Relaxed structures: Fm-3m Au(110) on Pnma Bi2S3(100)

4 cells of Au(110) on 1 of Bi2S3(100), with [001] along [010]; the film is strained by −3.0% and −4.5% in the plane and +6.3% along its normal. The learned potential PET-MAD placed the film on the substrate, for up to three pairs of terminations. DFT then relaxed up to 6 Å on each side of the interface, with the rest of the substrate held and the rest of the film rigid, and the same atoms of each slab alone.

The strained slab of Fm-3m Au(110) alone (Au32), relaxed in r2SCAN+rVV10:
32
Lattice="3.9862 0 0 0 11.1017 0 0 0 24" pbc="T T F"
Au 1.574 2.233 6.664
Au 1.574 5.008 6.664
Au 1.574 7.784 6.664
Au 1.574 10.559 6.664
Au 3.567 0.845 8.096
Au 3.567 3.621 8.096
Au 3.567 6.396 8.096
Au 3.567 9.171 8.096
Au 1.573 2.233 9.701
Au 1.573 5.009 9.701
Au 1.573 7.784 9.701
Au 1.573 10.56 9.701
Au 3.566 0.846 11.221
Au 3.566 3.621 11.221
Au 3.566 6.397 11.221
Au 3.566 9.172 11.221
Au 1.573 2.234 12.787
Au 1.573 5.009 12.787
Au 1.573 7.785 12.787
Au 1.573 10.56 12.787
Au 3.566 0.846 14.326
Au 3.566 3.621 14.326
Au 3.566 6.397 14.326
Au 3.566 9.172 14.326
Au 1.574 2.23 15.949
Au 1.574 5.006 15.949
Au 1.574 7.781 15.949
Au 1.574 10.557 15.949
Au 3.57 0.842 17.382
Au 3.57 3.617 17.382
Au 3.57 6.393 17.382
Au 3.57 9.168 17.382
